Relaxed structures from a DFT study of an adatom of Mo on free-standing monolayer phosphorene

They can include metastable forms and reference structures, such as a clean host or a free molecule. Learned potentials proposed many of the starting structures, and made any amorphous part.

A slab (MoP144, net moment 2 μB), relaxed in r2SCAN+rVV10:
145
Lattice="19.7268 0 0 0 27.5215 0 0 0 18" pbc="T T F"
P 14.758 25.619 7.24
P 18.078 25.646 7.243
P 16.386 27.104 7.164
P 11.487 2.742 7.322
P 18.077 2.758 7.343
P 13.132 4.211 7.349
P 1.642 11.869 7.349
P 4.927 11.873 7.346
P 8.215 11.877 7.339
P 11.505 11.88 7.337
P 14.795 11.876 7.338
P 18.084 11.871 7.344
P 0 13.341 7.339
P 3.284 13.342 7.339
P 6.57 13.345 7.334
P 9.86 13.348 7.33
P 13.152 13.347 7.331
P 16.442 13.343 7.335
P 1.646 16.462 7.325
P 4.934 16.46 7.325
P 8.224 16.461 7.323
P 11.512 16.465 7.324
P 14.799 16.464 7.326
P 18.084 16.463 7.325
P 0.002 17.931 7.329
P 3.291 17.931 7.327
P 6.579 17.93 7.324
P 9.868 17.933 7.325
P 13.156 17.935 7.329
P 16.442 17.934 7.332
P 1.664 21.036 7.321
P 4.941 21.033 7.325
P 8.222 21.044 7.327
P 11.518 21.048 7.333
P 14.806 21.062 7.347
P 18.083 21.051 7.34
P 0.017 22.506 7.324
P 3.303 22.513 7.347
P 6.576 22.514 7.335
P 9.867 22.511 7.328
P 13.157 22.523 7.335
P 8.186 25.622 7.344
P 11.468 25.618 7.288
P 9.828 27.092 7.308
P 13.11 27.092 7.254
P 8.201 2.736 7.378
P 14.783 2.755 7.373
P 6.545 4.194 7.413
P 9.84 4.21 7.359
P 16.424 4.236 7.362
P 1.639 7.257 7.43
P 4.918 7.278 7.399
P 8.21 7.301 7.371
P 11.5 7.31 7.361
P 14.785 7.302 7.369
P 18.083 7.274 7.407
P 0.005 8.737 7.392
P 3.27 8.74 7.394
P 6.557 8.758 7.368
P 9.853 8.775 7.355
P 13.146 8.778 7.355
P 16.445 8.753 7.368
P 16.449 22.53 7.368
P 6.567 27.115 7.423
P 4.944 2.679 7.498
P 0.061 4.138 7.518
P 1.679 25.673 7.459
P 4.882 25.701 7.464
P 19.713 27.102 7.513
P 3.234 4.065 7.557
P 3.265 27.191 7.596
P 1.603 2.584 7.788
P 16.359 0.503 9.217
P 18.103 24.751 9.338
P 9.869 0.402 9.397
P 13.088 0.377 9.353
P 11.49 1.865 9.39
P 17.95 1.955 9.389
P 13.133 5.02 9.444
P 9.859 9.604 9.441
P 13.145 9.604 9.44
P 16.434 9.598 9.449
P 1.639 11.067 9.448
P 4.928 11.069 9.443
P 8.214 11.071 9.434
P 11.502 11.075 9.432
P 14.793 11.069 9.432
P 18.079 11.066 9.441
P 0 14.174 9.424
P 3.288 14.175 9.424
P 6.576 14.175 9.421
P 9.864 14.175 9.418
P 13.152 14.174 9.418
P 16.44 14.173 9.421
P 1.644 15.644 9.417
P 4.932 15.644 9.417
P 8.221 15.644 9.415
P 11.509 15.643 9.414
P 14.797 15.642 9.415
P 18.084 15.643 9.416
P 0.006 18.748 9.42
P 3.294 18.749 9.418
P 6.583 18.745 9.416
P 9.868 18.753 9.416
P 13.155 18.752 9.421
P 16.443 18.752 9.424
P 1.649 20.218 9.412
P 4.94 20.215 9.415
P 8.223 20.219 9.417
P 11.513 20.223 9.421
P 14.799 20.221 9.429
P 18.09 20.218 9.424
P 0.025 23.297 9.421
P 6.586 23.312 9.435
P 9.872 23.332 9.416
P 13.153 23.378 9.414
P 8.22 24.789 9.43
P 11.492 24.824 9.391
P 14.78 24.868 9.365
P 6.666 0.395 9.512
P 8.266 1.885 9.459
P 14.684 1.861 9.456
P 6.579 5.028 9.497
P 9.859 5.022 9.454
P 16.418 5.015 9.467
P 1.636 6.477 9.541
P 4.933 6.497 9.501
P 8.221 6.496 9.466
P 11.497 6.494 9.453
P 14.777 6.488 9.459
P 18.056 6.495 9.512
P 3.284 9.599 9.468
P 6.571 9.6 9.45
P 19.723 9.597 9.467
P 3.303 23.281 9.456
P 16.391 23.36 9.468
P 1.666 24.772 9.501
P 4.934 24.768 9.506
P 5.074 1.884 9.583
P 3.297 5.022 9.591
P 19.696 5.02 9.577
P 3.414 0.466 9.73
Mo 18.666 27.173 9.67
P 1.857 1.986 9.988
P 0.707 0.308 10.836

A slab (MoP144, net moment 2 μB), relaxed in rev-vdW-DF2:
145
Lattice="19.8523 0 0 0 27.2467 0 0 0 18" pbc="T T F"
P 16.495 26.839 7.168
P 11.558 2.687 7.317
P 18.185 2.728 7.299
P 9.902 4.179 7.341
P 13.211 4.183 7.329
P 16.519 4.227 7.332
P 8.263 7.209 7.338
P 11.573 7.219 7.328
P 14.878 7.21 7.337
P 6.598 8.689 7.334
P 9.915 8.708 7.32
P 13.229 8.712 7.319
P 16.551 8.681 7.332
P 1.654 11.735 7.322
P 4.959 11.739 7.32
P 8.268 11.743 7.31
P 11.58 11.745 7.309
P 14.892 11.741 7.309
P 18.201 11.736 7.317
P 0.002 13.231 7.32
P 3.305 13.232 7.32
P 6.613 13.236 7.314
P 9.924 13.238 7.308
P 13.238 13.236 7.309
P 16.549 13.232 7.314
P 1.658 16.285 7.323
P 4.968 16.281 7.322
P 8.28 16.282 7.32
P 11.588 16.285 7.319
P 14.896 16.286 7.322
P 18.202 16.286 7.322
P 0.004 17.779 7.338
P 3.315 17.777 7.335
P 6.624 17.775 7.331
P 9.933 17.778 7.33
P 13.243 17.779 7.335
P 16.549 17.78 7.339
P 1.678 20.802 7.337
P 4.976 20.798 7.345
P 8.277 20.815 7.348
P 11.544 25.338 7.313
P 14.852 25.334 7.263
P 18.203 25.366 7.305
P 9.893 26.836 7.325
P 13.197 26.835 7.27
P 8.253 2.681 7.37
P 14.877 2.709 7.366
P 6.588 4.164 7.391
P 1.654 7.163 7.397
P 4.949 7.183 7.366
P 18.2 7.177 7.376
P 0.007 8.664 7.359
P 3.292 8.672 7.362
P 11.594 20.821 7.353
P 14.904 20.837 7.363
P 18.201 20.825 7.357
P 0.024 22.3 7.356
P 3.327 22.304 7.368
P 6.619 22.306 7.358
P 9.932 22.307 7.352
P 13.243 22.32 7.361
P 16.558 22.329 7.393
P 8.241 25.341 7.366
P 6.611 26.857 7.434
P 4.976 2.623 7.48
P 3.255 4.032 7.528
P 0.065 4.118 7.481
P 1.69 25.39 7.478
P 4.917 25.417 7.479
P 19.841 26.858 7.5
P 3.288 26.929 7.598
P 1.608 2.53 7.77
P 16.464 0.498 9.239
P 9.931 0.386 9.445
P 13.175 0.363 9.4
P 11.562 1.873 9.429
P 18.078 1.967 9.381
P 9.923 9.488 9.443
P 13.23 9.488 9.442
P 8.266 10.977 9.438
P 11.576 10.982 9.437
P 14.889 10.974 9.437
P 18.195 10.97 9.446
P 0.002 14.007 9.446
P 3.31 14.008 9.445
P 6.621 14.007 9.441
P 9.929 14.006 9.436
P 13.238 14.005 9.436
P 16.547 14.005 9.441
P 1.656 15.501 9.445
P 4.966 15.5 9.445
P 8.276 15.5 9.442
P 11.585 15.498 9.44
P 14.893 15.497 9.442
P 18.2 15.499 9.443
P 18.225 24.495 9.444
P 14.88 24.643 9.427
P 8.316 1.892 9.494
P 14.779 1.876 9.493
P 6.621 4.963 9.507
P 9.922 4.96 9.466
P 13.216 4.96 9.454
P 16.522 4.95 9.474
P 1.647 6.428 9.543
P 14.871 6.449 9.463
P 18.172 6.45 9.517
P 4.962 6.452 9.504
P 8.272 6.456 9.47
P 11.569 6.457 9.459
P 3.307 9.482 9.474
P 6.613 9.483 9.454
P 16.54 9.478 9.45
P 19.85 9.478 9.471
P 1.65 10.972 9.454
P 4.96 10.976 9.45
P 0.008 18.538 9.47
P 3.318 18.534 9.466
P 6.629 18.53 9.463
P 9.935 18.54 9.461
P 13.242 18.539 9.466
P 16.55 18.54 9.471
P 1.664 20.029 9.463
P 4.975 20.025 9.469
P 8.279 20.03 9.47
P 11.59 20.034 9.473
P 14.895 20.032 9.478
P 18.206 20.032 9.475
P 0.04 23.024 9.496
P 3.324 23.026 9.511
P 6.629 23.057 9.494
P 9.937 23.078 9.477
P 13.24 23.129 9.478
P 16.489 23.098 9.533
P 8.273 24.559 9.489
P 11.567 24.597 9.453
P 6.703 0.38 9.555
P 5.099 1.894 9.607
P 19.821 4.949 9.581
P 3.318 4.951 9.6
P 1.675 24.546 9.566
P 4.966 24.536 9.562
Mo 18.766 26.886 9.642
P 3.43 0.449 9.762
P 1.848 1.982 9.999
P 0.692 0.26 10.832

A slab (MoP144, charge -1, net moment 1 μB), relaxed in r2SCAN+rVV10:
145
Lattice="19.7268 0 0 0 27.5215 0 0 0 18" pbc="T T F"
P 16.372 27.054 7.041
P 18.074 25.624 7.061
P 14.733 25.593 7.213
P 13.083 27.063 7.239
P 11.427 25.598 7.291
P 9.799 27.087 7.344
P 11.527 2.73 7.406
P 8.224 11.877 7.442
P 11.515 11.876 7.444
P 14.804 11.87 7.448
P 3.284 13.336 7.447
P 6.573 13.342 7.438
P 9.869 13.346 7.434
P 13.162 13.342 7.438
P 16.449 13.336 7.447
P 1.635 16.463 7.426
P 4.918 16.461 7.425
P 8.21 16.458 7.417
P 11.502 16.459 7.416
P 14.792 16.463 7.419
P 18.077 16.464 7.422
P 3.276 17.934 7.422
P 6.564 17.927 7.413
P 9.855 17.927 7.406
P 13.146 17.93 7.409
P 16.434 17.935 7.415
P 19.719 17.934 7.421
P 4.902 21.049 7.408
P 8.182 21.041 7.393
P 11.488 21.036 7.386
P 1.636 21.06 7.412
P 14.785 21.053 7.39
P 18.072 21.076 7.4
P 0.001 22.539 7.388
P 3.271 22.539 7.443
P 6.542 22.52 7.403
P 9.834 22.499 7.37
P 13.129 22.509 7.357
P 16.42 22.534 7.422
P 8.14 25.631 7.399
P 8.231 2.745 7.455
P 14.832 2.699 7.486
P 18.136 2.687 7.528
P 6.579 4.208 7.501
P 9.884 4.204 7.452
P 13.194 4.173 7.472
P 16.485 4.163 7.509
P 18.101 7.249 7.523
P 1.655 7.251 7.532
P 4.942 7.292 7.483
P 8.237 7.307 7.464
P 11.531 7.299 7.465
P 14.811 7.279 7.48
P 0.013 8.72 7.512
P 3.281 8.742 7.498
P 16.467 8.73 7.493
P 6.584 8.77 7.462
P 9.886 8.77 7.459
P 13.177 8.763 7.468
P 1.644 11.863 7.457
P 4.93 11.869 7.451
P 18.088 11.862 7.455
P 0.002 13.334 7.451
P 6.527 27.13 7.506
P 4.968 2.706 7.584
P 0.061 4.137 7.628
P 3.271 4.109 7.637
P 4.81 25.75 7.568
P 1.588 25.786 7.615
P 3.215 27.265 7.742
P 1.641 2.621 7.824
P 19.534 27.091 7.907
P 16.507 0.361 9.158
P 18.039 24.877 9.182
P 13.108 0.292 9.349
P 9.885 0.379 9.439
P 11.537 1.808 9.448
P 9.846 23.334 9.45
P 13.135 23.39 9.425
P 11.467 24.822 9.399
P 14.753 24.884 9.358
P 14.789 1.676 9.507
P 8.296 1.875 9.526
P 9.888 5.012 9.546
P 6.588 9.598 9.549
P 9.877 9.6 9.544
P 4.94 11.064 9.547
P 8.231 11.068 9.536
P 11.52 11.068 9.538
P 14.809 11.059 9.544
P 3.283 14.177 9.531
P 6.573 14.178 9.522
P 9.863 14.179 9.519
P 13.152 14.181 9.522
P 16.439 14.18 9.53
P 19.723 14.179 9.534
P 1.639 15.648 9.519
P 4.927 15.646 9.517
P 8.217 15.647 9.51
P 11.507 15.649 9.51
P 14.795 15.65 9.513
P 18.08 15.65 9.517
P 3.271 18.768 9.509
P 6.562 18.756 9.499
P 9.85 18.764 9.49
P 13.14 18.767 9.492
P 16.427 18.779 9.496
P 19.709 18.771 9.505
P 1.626 20.24 9.502
P 4.921 20.229 9.498
P 8.202 20.229 9.487
P 11.494 20.235 9.482
P 14.778 20.243 9.483
P 18.072 20.248 9.486
P 6.552 23.329 9.498
P 16.382 23.408 9.494
P 19.665 23.395 9.457
P 8.196 24.794 9.479
P 6.673 0.41 9.59
P 17.908 1.953 9.629
P 6.607 5.039 9.585
P 13.168 4.988 9.56
P 16.447 4.972 9.615
P 1.656 6.47 9.646
P 4.964 6.512 9.583
P 8.256 6.496 9.556
P 11.536 6.471 9.553
P 14.814 6.453 9.568
P 18.076 6.463 9.637
P 0.007 9.587 9.59
P 3.297 9.593 9.577
P 13.162 9.595 9.553
P 16.448 9.586 9.574
P 1.648 11.058 9.558
P 18.09 11.056 9.556
P 3.26 23.299 9.551
P 1.628 24.81 9.603
P 4.897 24.783 9.594
P 5.102 1.917 9.673
P -0.001 4.999 9.706
P 3.334 5.036 9.687
P 3.407 0.541 9.858
P 1.901 2.123 10.04
Mo 18.587 27.181 10.105
P 0.693 0.559 10.959

A slab (MoP144, charge -1, net moment 1 μB), relaxed in rev-vdW-DF2:
145
Lattice="19.8523 0 0 0 27.2467 0 0 0 18" pbc="T T F"
P 16.447 26.84 7.1
P 11.57 2.677 7.347
P 18.207 2.701 7.273
P 14.837 25.315 7.283
P 13.185 26.814 7.299
P 8.262 2.686 7.397
P 14.887 2.679 7.421
P 6.6 4.173 7.412
P 9.918 4.174 7.371
P 13.231 4.163 7.365
P 16.536 4.187 7.361
P 1.659 7.156 7.416
P 4.96 7.196 7.379
P 8.274 7.219 7.355
P 11.586 7.219 7.357
P 14.89 7.198 7.362
P 18.205 7.164 7.401
P 0.009 8.653 7.398
P 3.292 8.674 7.392
P 6.61 8.703 7.359
P 9.93 8.712 7.352
P 13.246 8.706 7.359
P 16.56 8.671 7.373
P 1.653 11.736 7.368
P 4.959 11.741 7.364
P 8.272 11.748 7.354
P 11.586 11.748 7.353
P 14.898 11.743 7.356
P 18.204 11.736 7.363
P 0.002 13.232 7.376
P 3.303 13.233 7.374
P 6.613 13.238 7.365
P 9.929 13.242 7.36
P 13.244 13.239 7.361
P 16.553 13.234 7.37
P 1.652 16.293 7.39
P 4.959 16.285 7.386
P 8.273 16.283 7.381
P 11.584 16.284 7.377
P 14.897 16.291 7.382
P 18.2 16.295 7.388
P 0 17.789 7.405
P 3.308 17.784 7.402
P 6.616 17.776 7.396
P 9.928 17.777 7.39
P 13.238 17.78 7.389
P 16.547 17.789 7.4
P 1.663 20.823 7.421
P 4.956 20.802 7.423
P 8.259 20.812 7.415
P 11.584 20.816 7.414
P 14.903 20.844 7.418
P 18.2 20.845 7.429
P 0.012 22.331 7.431
P 6.602 22.304 7.427
P 9.919 22.298 7.409
P 13.231 22.315 7.409
P 8.224 25.336 7.419
P 11.523 25.33 7.354
P 18.193 25.444 7.444
P 9.877 26.827 7.363
P 4.985 2.637 7.496
P 0.067 4.116 7.475
P 3.272 4.057 7.542
P 3.314 22.32 7.455
P 16.554 22.346 7.459
P 6.597 26.851 7.489
P 1.663 25.399 7.56
P 4.893 25.426 7.551
P 3.264 26.931 7.665
P 19.826 26.898 7.716
P 1.628 2.547 7.767
P 16.507 0.454 9.167
P 13.183 0.345 9.429
P 18.101 1.917 9.371
P 9.928 0.391 9.477
P 14.818 1.824 9.537
P 8.319 1.902 9.521
P 11.577 1.859 9.455
P 13.226 4.946 9.482
P 16.539 4.91 9.511
P 6.628 4.975 9.526
P 9.931 4.963 9.492
P 14.894 6.419 9.484
P 18.18 6.42 9.543
P 4.97 6.465 9.514
P 8.284 6.461 9.486
P 11.585 6.45 9.484
P 0 9.463 9.515
P 3.31 9.47 9.51
P 6.621 9.478 9.484
P 9.931 9.483 9.478
P 13.239 9.478 9.483
P 16.546 9.465 9.496
P 1.652 10.958 9.496
P 4.963 10.966 9.489
P 8.273 10.973 9.477
P 11.586 10.974 9.478
P 14.898 10.964 9.481
P 18.2 10.956 9.491
P 0 14.005 9.505
P 3.307 14.003 9.503
P 6.618 14.002 9.494
P 9.93 14.002 9.489
P 13.241 14.004 9.49
P 16.547 14.005 9.499
P 1.654 15.498 9.51
P 4.963 15.495 9.506
P 8.274 15.494 9.5
P 11.585 15.495 9.498
P 14.894 15.497 9.502
P 18.199 15.499 9.508
P 3.305 18.541 9.534
P 6.62 18.527 9.529
P 9.929 18.537 9.521
P 13.241 18.543 9.519
P 16.542 18.553 9.531
P 19.85 18.551 9.538
P 1.654 20.041 9.543
P 4.968 20.025 9.544
P 8.271 20.025 9.536
P 11.584 20.032 9.534
P 14.887 20.045 9.536
P 18.197 20.047 9.547
P 9.926 23.079 9.529
P 13.238 23.145 9.519
P 8.263 24.56 9.543
P 11.554 24.598 9.494
P 14.879 24.653 9.464
P 6.7 0.401 9.596
P 5.098 1.914 9.625
P 19.824 4.915 9.593
P 3.337 4.953 9.62
P 1.645 6.407 9.558
P 3.297 23.046 9.594
P 0.012 23.06 9.571
P 6.613 23.066 9.557
P 16.472 23.095 9.598
P 4.949 24.546 9.633
P 18.198 24.538 9.582
P 1.647 24.58 9.649
P 3.408 0.494 9.814
Mo 18.734 26.855 9.832
P 1.857 2.065 10.014
P 0.677 0.386 10.9

A slab (MoP144, charge -2), relaxed in r2SCAN+rVV10:
145
Lattice="19.7268 0 0 0 27.5215 0 0 0 18" pbc="T T F"
P 18.085 25.663 7.281
P 16.502 27.139 7.528
P 19.658 27.156 7.512
P 1.564 25.674 7.827
P 14.868 25.656 7.815
P 6.563 22.519 7.939
P 9.87 22.516 7.936
P 13.165 22.522 7.942
P 4.896 25.689 7.925
P 8.217 25.664 7.912
P 11.538 25.684 7.915
P 6.566 27.136 7.943
P 9.87 27.133 7.937
P 4.913 2.701 8.041
P 8.222 2.71 8.024
P 11.532 2.7 8.036
P 6.573 8.743 8.049
P 9.869 8.744 8.049
P 1.64 11.867 8.033
P 4.93 11.867 8.03
P 8.22 11.867 8.03
P 11.51 11.867 8.031
P 14.8 11.867 8.035
P 18.083 11.866 8.038
P 3.285 13.336 8.024
P 6.574 13.337 8.021
P 9.865 13.337 8.022
P 13.155 13.336 8.025
P 16.442 13.338 8.029
P 19.724 13.338 8.028
P 1.64 16.471 8.011
P 4.931 16.455 8.002
P 8.218 16.459 8.004
P 11.505 16.453 8.003
P 14.797 16.47 8.011
P 18.082 16.475 8.018
P -0.001 17.945 8.007
P 3.29 17.932 7.994
P 6.572 17.928 7.989
P 9.865 17.927 7.989
P 13.146 17.931 7.993
P 16.438 17.944 8.006
P 14.796 21.038 7.956
P 1.635 21.051 7.964
P 4.913 21.055 7.969
P 8.216 21.054 7.958
P 11.519 21.05 7.965
P 18.083 21.055 7.984
P 3.269 22.53 7.952
P 16.443 22.522 7.972
P 19.714 22.532 7.987
P 3.217 27.13 7.973
P 13.221 27.12 7.956
P 1.613 2.665 8.087
P 14.835 2.666 8.081
P 16.475 4.13 8.129
P 19.699 4.128 8.128
P 3.256 4.158 8.079
P 6.563 4.166 8.053
P 9.882 4.165 8.052
P 13.189 4.156 8.075
P 18.085 7.247 8.083
P 1.642 7.261 8.067
P 4.929 7.272 8.053
P 8.221 7.278 8.051
P 11.513 7.273 8.053
P 14.801 7.262 8.069
P 3.282 8.739 8.054
P 13.161 8.739 8.054
P 16.449 8.726 8.069
P 19.721 8.725 8.069
P 18.087 2.622 8.241
Mo 18.094 26.846 9.462
P 1.543 24.911 9.949
P 14.889 24.9 9.938
P 6.578 0.373 10.049
P 9.867 0.37 10.043
P 3.222 23.435 10.009
P 6.557 23.376 10.008
P 9.879 23.374 10.004
P 13.211 23.428 9.999
P 4.909 24.846 9.994
P 8.219 24.828 9.993
P 11.528 24.843 9.985
P 3.248 0.368 10.1
P 13.197 0.356 10.083
P 4.918 1.817 10.103
P 8.224 1.841 10.087
P 11.531 1.81 10.095
P 6.575 4.983 10.142
P 9.869 4.982 10.141
P 8.223 6.449 10.137
P 4.931 6.454 10.143
P 11.513 6.452 10.142
P 3.287 9.581 10.137
P 6.576 9.582 10.132
P 9.865 9.582 10.132
P 13.153 9.581 10.137
P 18.084 11.049 10.134
P 1.643 11.051 10.128
P 4.931 11.051 10.122
P 8.22 11.052 10.121
P 11.509 11.052 10.123
P 14.797 11.051 10.129
P 0 14.182 10.113
P 3.285 14.178 10.107
P 6.575 14.172 10.104
P 9.863 14.172 10.105
P 13.153 14.178 10.108
P 16.439 14.182 10.114
P 4.932 15.644 10.095
P 8.219 15.642 10.095
P 11.505 15.644 10.096
P 1.644 15.652 10.104
P 14.794 15.651 10.105
P 18.083 15.652 10.11
P 0.002 18.791 10.091
P 3.281 18.781 10.071
P 6.57 18.779 10.067
P 9.864 18.779 10.066
P 13.153 18.779 10.07
P 16.434 18.791 10.09
P 8.217 20.245 10.051
P 11.509 20.249 10.059
P 1.646 20.262 10.066
P 4.926 20.25 10.062
P 14.789 20.26 10.063
P 18.081 20.262 10.089
P 0.037 23.309 10.092
P 16.398 23.302 10.074
P 1.663 1.889 10.202
P 14.78 1.879 10.191
P 0.013 4.984 10.212
P 3.288 4.983 10.17
P 13.155 4.981 10.165
P 16.43 4.986 10.21
P 18.086 6.445 10.188
P 1.649 6.459 10.169
P 14.793 6.459 10.169
P 0.002 9.58 10.151
P 16.44 9.58 10.151
P 18.077 24.729 10.254
P 18.09 2.051 10.45
P 16.467 0.568 10.698
P 19.713 0.569 10.719

A slab (MoP144, charge -2, net moment 2 μB), relaxed in rev-vdW-DF2:
145
Lattice="19.8523 0 0 0 27.2467 0 0 0 18" pbc="T T F"
P 18.197 25.281 7.284
P 16.626 26.814 7.487
P 19.769 26.814 7.486
P 1.596 25.367 7.849
P 18.197 20.848 7.945
P 16.555 22.347 7.944
P 19.84 22.347 7.941
P 4.934 25.408 7.937
P 8.273 25.388 7.938
P 11.61 25.408 7.942
P 14.947 25.367 7.854
P 1.618 2.617 8.025
P 4.941 2.641 8.008
P 11.603 2.641 8.013
P 14.924 2.617 8.03
P 8.272 2.653 8.001
P 3.276 4.126 8.03
P 6.602 4.132 8.013
P 9.942 4.132 8.016
P 13.267 4.126 8.035
P 1.65 7.173 8.007
P 4.956 7.181 7.996
P 8.272 7.185 8
P 11.588 7.181 8.001
P 14.893 7.173 8.012
P 18.197 7.16 8.022
P 3.3 8.674 7.998
P 6.613 8.674 7.995
P 9.932 8.674 7.998
P 13.243 8.674 8.004
P 16.551 8.66 8.015
P 19.844 8.66 8.012
P 1.649 11.734 7.974
P 4.959 11.736 7.976
P 8.273 11.735 7.979
P 11.586 11.736 7.982
P 14.894 11.734 7.979
P 18.197 11.733 7.977
P 3.303 13.228 7.97
P 6.616 13.227 7.972
P 9.929 13.228 7.975
P 13.241 13.228 7.976
P 16.546 13.228 7.971
P 19.849 13.228 7.968
P 1.649 16.298 7.961
P 4.961 16.29 7.962
P 8.273 16.294 7.969
P 11.583 16.289 7.967
P 14.894 16.298 7.967
P 18.197 16.303 7.963
P -0.001 17.795 7.951
P 3.308 17.788 7.953
P 6.615 17.784 7.963
P 9.93 17.784 7.966
P 13.236 17.788 7.959
P 16.544 17.795 7.954
P 1.648 20.844 7.952
P 8.273 20.846 7.965
P 14.895 20.844 7.957
P 4.946 20.851 7.967
P 11.598 20.851 7.972
P 3.293 22.348 7.953
P 6.611 22.334 7.957
P 9.934 22.334 7.96
P 13.251 22.348 7.959
P 3.241 26.868 7.97
P 6.612 26.881 7.957
P 9.933 26.881 7.96
P 13.302 26.868 7.976
P 16.568 4.112 8.075
P 19.826 4.112 8.072
P 18.197 2.591 8.161
Mo 18.198 26.566 9.418
P 1.566 24.661 10.006
P 14.978 24.661 10.011
P 3.261 0.348 10.124
P 13.282 0.349 10.13
P 6.615 0.364 10.093
P 9.927 0.364 10.096
P 4.939 1.83 10.119
P 11.604 1.83 10.124
P 8.271 1.859 10.116
P 6.611 4.917 10.134
P 9.931 4.917 10.137
P 1.655 6.414 10.149
P 4.956 6.409 10.124
P 8.271 6.405 10.126
P 11.587 6.409 10.129
P 3.305 9.471 10.122
P 6.615 9.47 10.116
P 9.927 9.47 10.119
P 13.239 9.471 10.128
P 16.547 9.469 10.139
P 19.85 9.469 10.136
P 1.65 10.963 10.11
P 4.96 10.963 10.106
P 8.271 10.963 10.107
P 11.583 10.962 10.111
P 14.895 10.963 10.115
P 18.199 10.963 10.117
P 3.302 14.023 10.094
P 6.616 14.017 10.095
P 9.926 14.017 10.098
P 13.242 14.023 10.1
P 16.548 14.025 10.1
P 19.849 14.025 10.097
P 1.65 15.518 10.093
P 4.961 15.511 10.089
P 8.271 15.511 10.094
P 11.582 15.51 10.094
P 14.895 15.518 10.098
P 18.199 15.52 10.098
P 3.3 18.571 10.077
P 6.613 18.573 10.086
P 9.929 18.573 10.089
P 13.244 18.571 10.083
P 16.549 18.585 10.087
P 19.848 18.584 10.084
P 1.653 20.072 10.086
P 4.955 20.065 10.088
P 8.271 20.063 10.088
P 11.588 20.064 10.093
P 14.891 20.072 10.091
P 18.199 20.083 10.092
P 0.033 23.047 10.106
P 16.512 23.047 10.109
P 6.603 23.13 10.071
P 9.94 23.13 10.074
P 3.259 23.179 10.063
P 13.285 23.179 10.069
P 4.946 24.627 10.052
P 8.271 24.611 10.062
P 11.597 24.627 10.058
P 1.668 1.895 10.182
P 14.876 1.895 10.186
P 0.007 4.918 10.2
P 3.303 4.915 10.157
P 13.24 4.915 10.163
P 16.537 4.918 10.203
P 14.889 6.413 10.154
P 18.199 6.403 10.172
P 18.199 2.097 10.422
P 18.199 24.44 10.44
P 16.594 0.595 10.716
P 19.803 0.595 10.714
